Relaxed crystal structures

Sr4MgPd (F-43m), relaxed in r2SCAN:
{"group": "F-43m", "cell": {"a": 15.412}, "sites": [["Sr", "24g", 0.5582, 0.25, 0.25], ["Sr", "24f", 0.1926, 0, 0], ["Sr", "16e", 0.3442, 0.3442, 0.3442], ["Pd", "16e", 0.1398, 0.1398, 0.1398], ["Mg", "16e", 0.5739, 0.5739, 0.5739]]}

Ca8Pd (Fm-3m), relaxed in r2SCAN:
{"group": "Fm-3m", "cell": {"a": 11.263}, "sites": [["Pd", "4a", 0, 0, 0], ["Ca", "24e", 0.2506, 0, 0], ["Ca", "8c", 0.25, 0.25, 0.25]]}

Ca8Pd (Fm-3m), relaxed in PBEsol:
{"group": "Fm-3m", "cell": {"a": 11.069}, "sites": [["Pd", "4a", 0, 0, 0], ["Ca", "24e", 0.2518, 0, 0], ["Ca", "8c", 0.25, 0.25, 0.25]]}

Ca9Pd (P-3m1), relaxed in r2SCAN:
{"group": "P-3m1", "cell": {"a": 3.971, "c": 29.378}, "sites": [["Pd", "1a", 0, 0, 0], ["Ca", "2d", "1/3", "2/3", 0.0571], ["Ca", "2c", 0, 0, 0.1702], ["Ca", "2d", "1/3", "2/3", 0.7196], ["Ca", "2d", "1/3", "2/3", 0.3905], ["Ca", "1b", 0, 0, 0.5]]}

Ca9Pd (P-31m), relaxed in r2SCAN:
{"group": "P-31m", "cell": {"a": 6.895, "c": 9.713}, "sites": [["Pd", "1a", 0, 0, 0], ["Ca", "6k", 0.3345, 0, 0.1683], ["Ca", "1b", 0, 0, 0.5], ["Ca", "2d", "1/3", "2/3", 0.5]]}

Ca9Pd (P63/mcm), relaxed in r2SCAN:
{"group": "P6_3/mcm", "cell": {"a": 6.87, "c": 19.669}, "sites": [["Pd", "2b", 0, 0, 0], ["Ca", "12k", 0.334, 0, 0.0839], ["Ca", "6g", 0.6638, 0, 0.25]]}

Ca9Pd (R-3), relaxed in r2SCAN:
{"group": "R-3", "cell": {"a": 6.875, "c": 29.227}, "sites": [["Pd", "3a", 0, 0, 0], ["Ca", "18f", 0.3356, 0.0004, 0.056], ["Ca", "6c", 0, 0, 0.166], ["Ca", "3b", 0, 0, 0.5]]}
